Relaxed surfaces of Nb4Ni3Ge7 (F222)

Miller indices refer to the conventional cell with roughly a = 18.2 Å, b = 18.2 Å, c = 5.1 Å. A slab's termination, or an adsorbate's site, needn't be the most stable one. Unless it was free, the lattice is the bulk crystal's, which may come from another functional.

A (100) slab (28 Ge, 16 Nb and 12 Ni atoms), relaxed in r2SCAN:
56
Lattice="5.0953 0 0 0 18.0784 0 0 0 23.92" pbc="T T F"
Ni 5.02 3.119 7.804
Ni 0.075 14.959 7.804
Ge 4.011 0.978 7.963
Ge 1.085 17.1 7.963
Ge 3.905 8.27 8.181
Ge 1.191 9.808 8.181
Ge 3.505 4.724 8.258
Ge 1.59 13.355 8.258
Ge 1.33 1.909 9.14
Ge 3.765 16.169 9.14
Ge 1.193 7.222 9.368
Ge 3.902 10.856 9.368
Nb 1.15 4.596 9.557
Nb 3.945 13.482 9.557
Ni 2.548 0 9.734
Ni 0 0 10.005
Nb 3.798 2.809 10.221
Ni 2.548 9.039 10.185
Nb 1.297 15.269 10.221
Nb 3.77 6.364 10.3
Nb 1.325 11.715 10.3
Ni 0 9.039 10.358
Ge 3.739 0.74 11.793
Nb 1.218 2.097 11.824
Nb 3.877 15.981 11.824
Ge 1.356 17.338 11.793
Ge 2.482 4.52 11.96
Ge 5.024 4.52 11.96
Ge 0.071 13.559 11.96
Ge 2.614 13.559 11.96
Nb 1.218 6.942 12.096
Ge 3.739 8.299 12.127
Ge 1.356 9.779 12.127
Nb 3.877 11.136 12.096
Ni 0 0 13.562
Nb 3.77 2.675 13.62
Nb 1.325 15.403 13.62
Ni 2.548 0 13.735
Nb 3.798 6.23 13.699
Nb 1.297 11.849 13.699
Ni 0 9.039 13.915
Ni 2.548 9.039 14.186
Nb 1.15 4.443 14.363
Nb 3.945 13.635 14.363
Ge 1.193 1.817 14.552
Ge 3.902 16.262 14.552
Ge 1.33 7.13 14.78
Ge 3.765 10.948 14.78
Ge 3.905 0.769 15.739
Ge 3.505 4.315 15.662
Ge 1.59 13.763 15.662
Ge 1.191 17.309 15.739
Ge 4.011 8.061 15.957
Ge 1.085 10.017 15.957
Ni 5.02 5.92 16.116
Ni 0.075 12.159 16.116

A (100) slab with H added as an adsorbate (56 Ge, 1 H, 32 Nb and 24 Ni atoms), relaxed in r2SCAN with the first 68 atoms held:
113
Lattice="10.1906 0 0 0 18.0784 0 0 0 23.92" pbc="T T F"
Ni 5.02 3.119 6.554
Ni 10.115 3.119 6.554
Ni 0.075 14.959 6.554
Ni 5.171 14.959 6.554
Ge 4.011 0.978 6.713
Ge 9.106 0.978 6.713
Ge 1.085 17.1 6.713
Ge 6.18 17.1 6.713
Ge 3.905 8.27 6.931
Ge 9 8.27 6.931
Ge 1.191 9.808 6.931
Ge 6.286 9.808 6.931
Ge 3.505 4.724 7.008
Ge 8.6 4.724 7.008
Ge 1.59 13.355 7.008
Ge 6.686 13.355 7.008
Ge 1.33 1.909 7.89
Ge 6.425 1.909 7.89
Ge 3.765 16.169 7.89
Ge 8.861 16.169 7.89
Ge 1.193 7.222 8.118
Ge 6.288 7.222 8.118
Ge 3.902 10.856 8.118
Ge 8.998 10.856 8.118
Nb 1.15 4.596 8.307
Nb 6.245 4.596 8.307
Nb 3.945 13.482 8.307
Nb 9.041 13.482 8.307
Ni 2.548 0 8.484
Ni 7.643 0 8.484
Ni 0 0 8.755
Ni 5.095 0 8.755
Ni 2.548 9.039 8.935
Ni 7.643 9.039 8.935
Nb 3.798 2.809 8.971
Nb 8.893 2.809 8.971
Nb 3.77 6.364 9.05
Nb 8.866 6.364 9.05
Nb 1.325 11.715 9.05
Nb 6.42 11.715 9.05
Nb 1.297 15.269 8.971
Nb 6.393 15.269 8.971
Ni 0 9.039 9.108
Ni 5.095 9.039 9.108
Ge 3.739 0.74 10.543
Ge 8.834 0.74 10.543
Ge 1.356 17.338 10.543
Ge 6.452 17.338 10.543
Nb 1.218 2.097 10.574
Nb 6.314 2.097 10.574
Nb 3.877 15.981 10.574
Nb 8.972 15.981 10.574
Ge 2.482 4.52 10.71
Ge 5.024 4.52 10.71
Ge 7.577 4.52 10.71
Ge 10.119 4.52 10.71
Ge 0.071 13.559 10.71
Ge 2.614 13.559 10.71
Ge 5.167 13.559 10.71
Ge 7.709 13.559 10.71
Nb 1.218 6.942 10.846
Nb 6.314 6.942 10.846
Nb 3.877 11.136 10.846
Nb 8.972 11.136 10.846
Ge 3.739 8.299 10.877
Ge 8.834 8.299 10.877
Ge 1.356 9.779 10.877
Ge 6.452 9.779 10.877
Ni 0 18.076 12.318
Ni 5.095 18.075 12.317
Nb 3.768 2.673 12.372
Nb 8.867 2.681 12.368
Nb 8.904 6.229 12.448
Nb 6.39 11.843 12.437
Nb 1.331 15.423 12.364
Nb 6.42 15.395 12.366
Ni 2.55 0 12.482
Ni 7.642 0.002 12.482
Nb 3.796 6.23 12.452
Nb 1.308 11.841 12.455
Ni 0 9.033 12.667
Ni 5.105 9.028 12.667
Ni 2.552 9.038 12.933
Ni 7.644 9.056 12.973
Nb 1.148 4.443 13.108
Nb 6.248 4.441 13.114
Nb 9.04 13.645 13.098
Nb 3.923 13.645 13.179
Ge 1.194 1.817 13.299
Ge 6.29 1.816 13.3
Ge 3.904 16.261 13.317
Ge 8.989 16.265 13.299
Ge 1.336 7.127 13.531
Ge 6.435 7.123 13.53
Ge 3.797 10.931 13.514
Ge 8.867 10.962 13.527
Ge 3.519 4.312 14.404
Ge 8.583 4.324 14.423
Ge 6.769 13.698 14.41
Ge 1.444 13.816 14.364
Ge 3.909 0.759 14.494
Ge 8.987 0.78 14.49
Ge 1.201 17.331 14.493
Ge 6.29 17.29 14.479
Ge 9.116 8.04 14.711
Ge 4.026 8.071 14.713
Ge 1.105 9.995 14.702
Ge 6.184 10.089 14.709
Ni 5.02 5.928 14.869
Ni 10.13 5.901 14.87
Ni 0.094 12.11 14.888
Ni 5.124 12.218 14.882
H 3.997 13.362 15.1

A (100) slab with H added as an adsorbate (56 Ge, 1 H, 32 Nb and 24 Ni atoms), relaxed in r2SCAN with the first 68 atoms held:
113
Lattice="10.1906 0 0 0 18.0784 0 0 0 23.92" pbc="T T F"
Ni 5.02 3.119 6.554
Ni 10.115 3.119 6.554
Ni 0.075 14.959 6.554
Ni 5.171 14.959 6.554
Ge 4.011 0.978 6.713
Ge 9.106 0.978 6.713
Ge 1.085 17.1 6.713
Ge 6.18 17.1 6.713
Ge 3.905 8.27 6.931
Ge 9 8.27 6.931
Ge 1.191 9.808 6.931
Ge 6.286 9.808 6.931
Ge 3.505 4.724 7.008
Ge 8.6 4.724 7.008
Ge 1.59 13.355 7.008
Ge 6.686 13.355 7.008
Ge 1.33 1.909 7.89
Ge 6.425 1.909 7.89
Ge 3.765 16.169 7.89
Ge 8.861 16.169 7.89
Ge 1.193 7.222 8.118
Ge 6.288 7.222 8.118
Ge 3.902 10.856 8.118
Ge 8.998 10.856 8.118
Nb 1.15 4.596 8.307
Nb 6.245 4.596 8.307
Nb 3.945 13.482 8.307
Nb 9.041 13.482 8.307
Ni 2.548 0 8.484
Ni 7.643 0 8.484
Ni 0 0 8.755
Ni 5.095 0 8.755
Ni 2.548 9.039 8.935
Ni 7.643 9.039 8.935
Nb 3.798 2.809 8.971
Nb 8.893 2.809 8.971
Nb 3.77 6.364 9.05
Nb 8.866 6.364 9.05
Nb 1.325 11.715 9.05
Nb 6.42 11.715 9.05
Nb 1.297 15.269 8.971
Nb 6.393 15.269 8.971
Ni 0 9.039 9.108
Ni 5.095 9.039 9.108
Ge 3.739 0.74 10.543
Ge 8.834 0.74 10.543
Ge 1.356 17.338 10.543
Ge 6.452 17.338 10.543
Nb 1.218 2.097 10.574
Nb 6.314 2.097 10.574
Nb 3.877 15.981 10.574
Nb 8.972 15.981 10.574
Ge 2.482 4.52 10.71
Ge 5.024 4.52 10.71
Ge 7.577 4.52 10.71
Ge 10.119 4.52 10.71
Ge 0.071 13.559 10.71
Ge 2.614 13.559 10.71
Ge 5.167 13.559 10.71
Ge 7.709 13.559 10.71
Nb 1.218 6.942 10.846
Nb 6.314 6.942 10.846
Nb 3.877 11.136 10.846
Nb 8.972 11.136 10.846
Ge 3.739 8.299 10.877
Ge 8.834 8.299 10.877
Ge 1.356 9.779 10.877
Ge 6.452 9.779 10.877
Ni 5.094 0.001 12.316
Ni 10.189 0 12.318
Nb 3.77 2.677 12.369
Nb 8.865 2.679 12.369
Nb 3.805 6.231 12.446
Nb 8.898 6.231 12.447
Nb 1.309 11.849 12.415
Nb 6.394 11.856 12.444
Nb 1.313 15.397 12.384
Nb 6.422 15.398 12.374
Ni 7.641 0.005 12.482
Ni 2.547 18.076 12.486
Ni 0.001 9.032 12.668
Ni 5.104 9.035 12.666
Ni 2.554 9.04 12.936
Ni 7.653 9.079 12.963
Nb 1.151 4.444 13.115
Nb 6.248 4.447 13.112
Nb 3.952 13.625 13.104
Nb 9.006 13.655 13.095
Ge 1.194 1.818 13.299
Ge 6.288 1.821 13.3
Ge 3.902 16.257 13.298
Ge 8.988 16.265 13.315
Ge 1.339 7.128 13.531
Ge 6.442 7.137 13.529
Ge 3.769 10.944 13.538
Ge 8.896 10.988 13.534
Ge 3.501 4.322 14.414
Ge 8.59 4.325 14.419
Ge 1.609 13.735 14.39
Ge 6.661 13.752 14.426
Ge 3.907 0.771 14.488
Ge 8.99 0.776 14.485
Ge 1.19 17.309 14.495
Ge 6.286 17.308 14.488
Ge 4.014 8.052 14.706
Ge 9.112 8.063 14.714
Ge 6.177 10.029 14.715
Ge 1.105 10.05 14.679
Ni 5.033 5.916 14.865
Ni 10.119 5.92 14.867
Ni 5.156 12.149 14.89
Ni 0.086 12.169 14.957
H 0.85 13.247 15.869

A (100) slab with H added as an adsorbate (56 Ge, 1 H, 32 Nb and 24 Ni atoms), relaxed in r2SCAN with the first 68 atoms held:
113
Lattice="10.1906 0 0 0 18.0784 0 0 0 23.92" pbc="T T F"
Ni 5.02 3.119 6.554
Ni 10.115 3.119 6.554
Ni 0.075 14.959 6.554
Ni 5.171 14.959 6.554
Ge 4.011 0.978 6.713
Ge 9.106 0.978 6.713
Ge 1.085 17.1 6.713
Ge 6.18 17.1 6.713
Ge 3.905 8.27 6.931
Ge 9 8.27 6.931
Ge 1.191 9.808 6.931
Ge 6.286 9.808 6.931
Ge 3.505 4.724 7.008
Ge 8.6 4.724 7.008
Ge 1.59 13.355 7.008
Ge 6.686 13.355 7.008
Ge 1.33 1.909 7.89
Ge 6.425 1.909 7.89
Ge 3.765 16.169 7.89
Ge 8.861 16.169 7.89
Ge 1.193 7.222 8.118
Ge 6.288 7.222 8.118
Ge 3.902 10.856 8.118
Ge 8.998 10.856 8.118
Nb 1.15 4.596 8.307
Nb 6.245 4.596 8.307
Nb 3.945 13.482 8.307
Nb 9.041 13.482 8.307
Ni 2.548 0 8.484
Ni 7.643 0 8.484
Ni 0 0 8.755
Ni 5.095 0 8.755
Ni 2.548 9.039 8.935
Ni 7.643 9.039 8.935
Nb 3.798 2.809 8.971
Nb 8.893 2.809 8.971
Nb 3.77 6.364 9.05
Nb 8.866 6.364 9.05
Nb 1.325 11.715 9.05
Nb 6.42 11.715 9.05
Nb 1.297 15.269 8.971
Nb 6.393 15.269 8.971
Ni 0 9.039 9.108
Ni 5.095 9.039 9.108
Ge 3.739 0.74 10.543
Ge 8.834 0.74 10.543
Ge 1.356 17.338 10.543
Ge 6.452 17.338 10.543
Nb 1.218 2.097 10.574
Nb 6.314 2.097 10.574
Nb 3.877 15.981 10.574
Nb 8.972 15.981 10.574
Ge 2.482 4.52 10.71
Ge 5.024 4.52 10.71
Ge 7.577 4.52 10.71
Ge 10.119 4.52 10.71
Ge 0.071 13.559 10.71
Ge 2.614 13.559 10.71
Ge 5.167 13.559 10.71
Ge 7.709 13.559 10.71
Nb 1.218 6.942 10.846
Nb 6.314 6.942 10.846
Nb 3.877 11.136 10.846
Nb 8.972 11.136 10.846
Ge 3.739 8.299 10.877
Ge 8.834 8.299 10.877
Ge 1.356 9.779 10.877
Ge 6.452 9.779 10.877
Ni 5.093 0.004 12.312
Ni 10.187 18.076 12.317
Nb 3.767 2.683 12.36
Nb 8.862 2.679 12.366
Nb 3.798 6.217 12.439
Nb 8.893 6.224 12.447
Nb 6.403 11.826 12.443
Nb 1.32 15.413 12.37
Nb 6.415 15.411 12.394
Ni 2.542 0.012 12.483
Ni 7.641 0.013 12.472
Nb 1.291 11.852 12.454
Ni 0.01 9.036 12.676
Ni 5.091 9.086 12.722
Ni 7.66 9.01 12.895
Ni 2.547 9.042 12.95
Nb 1.149 4.443 13.113
Nb 6.24 4.447 13.11
Nb 9.019 13.637 13.111
Nb 3.946 13.676 13.109
Ge 1.188 1.82 13.299
Ge 6.284 1.821 13.306
Ge 3.889 16.282 13.304
Ge 8.982 16.265 13.302
Ge 1.34 7.121 13.532
Ge 6.41 7.136 13.531
Ge 8.858 10.946 13.522
Ge 3.729 10.967 13.529
Ge 3.474 4.319 14.43
Ge 8.586 4.316 14.417
Ge 6.566 13.703 14.358
Ge 1.553 13.771 14.387
Ge 3.902 0.8 14.485
Ge 8.984 0.778 14.487
Ge 1.18 17.318 14.49
Ge 6.298 17.353 14.493
Ge 3.995 8.004 14.696
Ge 9.1 8.044 14.701
Ge 1.078 10.016 14.719
Ge 6.338 10.003 14.716
Ni 5.036 5.883 14.874
Ni 10.117 5.907 14.867
Ni 5.128 12.024 14.938
Ni 0.066 12.149 14.872
H 3.905 11.185 15.367

A (100) slab with N added as an adsorbate (56 Ge, 1 N, 32 Nb and 24 Ni atoms), relaxed in r2SCAN with the first 68 atoms held:
113
Lattice="10.1906 0 0 0 18.0784 0 0 0 23.92" pbc="T T F"
Ni 5.02 3.119 6.554
Ni 10.115 3.119 6.554
Ni 0.075 14.959 6.554
Ni 5.171 14.959 6.554
Ge 4.011 0.978 6.713
Ge 9.106 0.978 6.713
Ge 1.085 17.1 6.713
Ge 6.18 17.1 6.713
Ge 3.905 8.27 6.931
Ge 9 8.27 6.931
Ge 1.191 9.808 6.931
Ge 6.286 9.808 6.931
Ge 3.505 4.724 7.008
Ge 8.6 4.724 7.008
Ge 1.59 13.355 7.008
Ge 6.686 13.355 7.008
Ge 1.33 1.909 7.89
Ge 6.425 1.909 7.89
Ge 3.765 16.169 7.89
Ge 8.861 16.169 7.89
Ge 1.193 7.222 8.118
Ge 6.288 7.222 8.118
Ge 3.902 10.856 8.118
Ge 8.998 10.856 8.118
Nb 1.15 4.596 8.307
Nb 6.245 4.596 8.307
Nb 3.945 13.482 8.307
Nb 9.041 13.482 8.307
Ni 2.548 0 8.484
Ni 7.643 0 8.484
Ni 0 0 8.755
Ni 5.095 0 8.755
Ni 2.548 9.039 8.935
Ni 7.643 9.039 8.935
Nb 3.798 2.809 8.971
Nb 8.893 2.809 8.971
Nb 3.77 6.364 9.05
Nb 8.866 6.364 9.05
Nb 1.325 11.715 9.05
Nb 6.42 11.715 9.05
Nb 1.297 15.269 8.971
Nb 6.393 15.269 8.971
Ni 0 9.039 9.108
Ni 5.095 9.039 9.108
Ge 3.739 0.74 10.543
Ge 8.834 0.74 10.543
Ge 1.356 17.338 10.543
Ge 6.452 17.338 10.543
Nb 1.218 2.097 10.574
Nb 6.314 2.097 10.574
Nb 3.877 15.981 10.574
Nb 8.972 15.981 10.574
Ge 2.482 4.52 10.71
Ge 5.024 4.52 10.71
Ge 7.577 4.52 10.71
Ge 10.119 4.52 10.71
Ge 0.071 13.559 10.71
Ge 2.614 13.559 10.71
Ge 5.167 13.559 10.71
Ge 7.709 13.559 10.71
Nb 1.218 6.942 10.846
Nb 6.314 6.942 10.846
Nb 3.877 11.136 10.846
Nb 8.972 11.136 10.846
Ge 3.739 8.299 10.877
Ge 8.834 8.299 10.877
Ge 1.356 9.779 10.877
Ge 6.452 9.779 10.877
Ni 0.007 0.03 12.302
Nb 1.347 15.4 12.33
Ni 5.098 18.072 12.32
Nb 3.769 2.67 12.373
Nb 8.87 2.681 12.355
Nb 6.439 15.427 12.376
Ni 7.644 0.021 12.477
Nb 3.802 6.234 12.455
Nb 8.899 6.225 12.455
Nb 1.322 11.847 12.486
Nb 6.426 11.843 12.475
Ni 2.548 18.068 12.486
Ni 0.011 8.989 12.637
Ni 5.108 9.034 12.668
Ni 2.575 9.033 12.939
Ni 7.651 9.032 12.922
Nb 1.148 4.43 13.119
Nb 6.251 4.444 13.11
Nb 3.893 13.645 13.111
Ge 1.205 1.815 13.304
Ge 6.288 1.821 13.301
Nb 9.114 13.693 13.348
Ge 3.906 16.263 13.305
Ge 9.008 16.299 13.276
Ge 1.343 7.108 13.524
Ge 6.432 7.125 13.527
Ge 3.802 10.95 13.52
Ge 8.885 10.93 13.505
Ge 3.497 4.317 14.413
Ge 8.601 4.295 14.413
Ge 6.501 13.829 14.356
Ge 3.894 0.767 14.491
Ge 9.001 0.794 14.492
Ge 1.658 13.803 14.528
Ge 1.162 17.277 14.46
Ge 6.32 17.347 14.498
Ge 4.049 8.04 14.722
Ge 9.125 8.032 14.699
Ge 1.128 9.853 14.666
Ge 6.233 9.963 14.714
Ni 5.042 5.892 14.872
Ni 10.136 5.885 14.867
Ni 0.169 11.922 14.948
Ni 5.221 12.077 14.9
N 10.035 13.703 15.064
